Relaxed structures from a DFT study of these cases:
- a top Zn atom (originally bonded to 3 O) carrying 2 Cl and 2 PMe3 (the surface has 2 H on its O atoms) on bare wurtzite ZnO(10-10)
- the reaction ZnCl2(PMe3)* + PMe3(g) → ZnCl2(PMe3)2* at a top Zn atom (originally bonded to 3 O) on bare wurtzite ZnO(10-10)
- the reaction ZnCl2(PMe3)2* + 2 H* (on O) → Zn vacancy holding 2 H + ZnCl2(PMe3)2(g) at a top Zn atom (originally bonded to 3 O) on bare wurtzite ZnO(10-10)
- the reaction Zn* + 2 HCl(g) + 2 PMe3(g) → Zn vacancy holding 2 H + ZnCl2(PMe3)2(g) at a top Zn atom (originally bonded to 3 O) on bare wurtzite ZnO(10-10)
- a top Zn atom (originally bonded to 3 O) carrying 2 Cl and 1 PMe3 (the surface has 2 H on its O atoms) on bare wurtzite ZnO(10-10)
- the etch reaction ZnO(s) + 2 HCl(g) + 2 PMe3(g) → ZnCl2(PMe3)2(g) + H2O(g) of bulk ZnO (P63mc)

They can include metastable forms and reference structures, such as a clean host or a free molecule. Learned potentials proposed many of the starting structures, and made any amorphous part.

A slab (C6Cl2H20O64P2Zn64), relaxed in r2SCAN+rVV10 with the first 64 atoms held:
158
Lattice="12.232 0 0 -5.4269 10.9622 0 0 0 30" pbc="T T F"
O 2.527 0.332 6
O 8.643 0.332 6
O 4.228 3.072 6
O 10.344 3.072 6
O -0.187 5.813 6
O 5.929 5.813 6
O 1.514 8.554 6
O 7.63 8.554 6
Zn 0.992 1.289 6.344
Zn 7.108 1.289 6.344
Zn 2.693 4.03 6.344
Zn 8.809 4.03 6.344
Zn -1.722 6.77 6.344
Zn 4.394 6.77 6.344
Zn -0.02 9.511 6.344
Zn 6.096 9.511 6.344
Zn 3.892 1.382 6.815
Zn 10.008 1.382 6.815
Zn -0.522 4.123 6.815
Zn 5.593 4.123 6.815
Zn 1.179 6.863 6.815
Zn 7.295 6.863 6.815
Zn -3.236 9.604 6.815
Zn 2.88 9.604 6.815
O 5.562 0.35 6.964
O 11.678 0.35 6.964
O 1.147 3.091 6.964
O 7.263 3.091 6.964
O 2.848 5.832 6.964
O 8.964 5.832 6.964
O -1.566 8.572 6.964
O 4.55 8.572 6.964
O 3.349 1.715 8.765
O 9.465 1.715 8.765
O -1.066 4.455 8.765
O 5.05 4.455 8.765
O 0.635 7.196 8.765
O 6.751 7.196 8.765
O -3.779 9.936 8.765
O 2.336 9.936 8.765
Zn 6.102 0.01 8.878
Zn 12.218 0.01 8.878
Zn 1.687 2.75 8.878
Zn 7.803 2.75 8.878
Zn 3.389 5.491 8.878
Zn 9.505 5.491 8.878
Zn -1.026 8.231 8.878
Zn 5.09 8.231 8.878
Zn 3.021 0.02 9.675
Zn 9.136 0.02 9.675
Zn 4.722 2.76 9.675
Zn 10.838 2.76 9.675
Zn 0.307 5.501 9.675
Zn 6.423 5.501 9.675
Zn 2.008 8.242 9.675
Zn 8.124 8.242 9.675
O 0.285 1.722 9.758
O 6.401 1.722 9.758
O 1.986 4.463 9.758
O 8.102 4.463 9.758
O -2.428 7.203 9.758
O 3.688 7.203 9.758
O -0.727 9.944 9.758
O 5.389 9.944 9.758
O 8.604 0.357 11.549
O 7.61 8.566 11.542
O 2.504 0.339 11.566
Zn 0.833 1.38 11.634
Zn 6.929 1.39 11.624
O 4.18 3.1 11.55
O 10.301 3.068 11.572
Zn 8.627 4.126 11.628
O -0.216 5.823 11.568
O 5.918 5.833 11.559
Zn -1.898 6.872 11.632
Zn 4.237 6.855 11.633
O 1.483 8.582 11.56
Zn -0.198 9.624 11.629
Zn 5.948 9.601 11.621
Zn 2.502 4.142 11.655
Zn -0.537 4.111 12.443
Zn 1.175 6.876 12.444
Zn 2.901 9.609 12.433
O 5.549 0.365 12.55
Zn 3.872 1.409 12.468
Zn 9.997 1.353 12.469
Zn 5.572 4.128 12.45
O 8.97 5.811 12.536
Zn 7.311 6.897 12.516
O -1.551 8.563 12.537
O 4.557 8.575 12.536
Zn -3.256 9.572 12.51
O 11.668 0.337 12.554
O 1.13 3.077 12.574
O 7.249 3.078 12.555
O 2.84 5.843 12.567
O 5.059 4.434 14.338
O 2.349 9.953 14.313
Zn 0.136 0.013 14.401
Zn 6.09 0.004 14.423
O 3.402 1.738 14.385
O 9.45 1.68 14.379
Zn 7.793 2.768 14.433
O -1.118 4.478 14.368
O 0.59 7.224 14.37
O 6.792 7.171 14.358
Zn 5.142 8.099 14.388
O -3.718 9.925 14.354
Zn 1.695 2.724 14.523
Zn 3.408 5.496 14.522
Zn 9.416 5.517 14.458
Zn -1.083 8.29 14.46
Zn -1.229 2.653 14.949
Zn 0.473 5.395 14.912
Zn 2.166 8.158 14.947
Zn -2.235 10.871 14.937
Zn 6.582 5.427 14.959
H -3.308 7.746 15.169
O 0.291 1.683 15.338
Zn 4.755 2.779 15.291
O 2 4.449 15.293
O -2.486 7.238 15.282
O 3.711 7.222 15.313
O 5.418 9.93 15.255
Zn 3.702 10.956 15.267
O 6.437 1.693 15.373
O 8.109 4.414 15.361
O -0.657 9.945 15.358
H 5.639 9.76 16.179
H 9.628 3.694 16.763
Zn 6.58 1.567 17.291
H 0.107 8.846 17.3
H -2.188 10.16 17.329
Cl 4.592 3.255 17.531
Cl 3.235 10.79 17.487
H 10.203 2.179 17.571
C 9.762 3.166 17.713
H 7.619 5.215 17.651
H 3.096 0.93 17.779
C -1.989 10.907 18.1
C 0.26 9.163 18.333
P 8.092 3.013 18.416
H -1.831 3.759 18.372
P -0.19 10.92 18.412
C 7.585 4.742 18.634
H 1.304 9.028 18.61
H 6.568 4.792 19.019
H -0.384 8.579 18.995
H -2.524 10.623 19.009
H 8.273 5.256 19.308
H 8.769 1.408 20.085
C 8.405 2.435 20.117
C 5.329 0.345 20.195
H 4.988 1.368 20.356
H 6.362 0.257 20.534
H 9.152 3.067 20.602
H 7.482 2.47 20.696
H -0.722 10.624 20.775

A molecule (C6Cl2H18P2Zn), relaxed in r2SCAN+rVV10:
29
C6Cl2H18P2Zn
Zn -0.936 0.013 0.315
Cl -2.585 -0.349 -1.154
Cl -1.29 0.408 2.492
P 0.111 -2.079 0.4
C 1.501 -2.295 1.55
C -1.174 -3.187 1.044
C 0.64 -2.865 -1.151
H 1.76 -3.348 1.67
H 1.212 -1.876 2.514
H 2.373 -1.751 1.187
H -0.808 -4.211 1.142
H -2.027 -3.157 0.366
H -1.498 -2.811 2.015
H -0.183 -2.806 -1.863
H 1.494 -2.33 -1.566
H 0.913 -3.911 -0.995
P -0.106 2.077 -0.409
C 0.299 2.28 -2.169
C -1.484 3.225 -0.135
C 1.282 2.826 0.495
H -0.531 1.886 -2.757
H 1.195 1.708 -2.414
H 0.462 3.329 -2.423
H -1.224 4.242 -0.437
H -2.344 2.874 -0.706
H -1.746 3.204 0.923
H 1.063 2.773 1.562
H 1.433 3.867 0.204
H 2.197 2.265 0.303
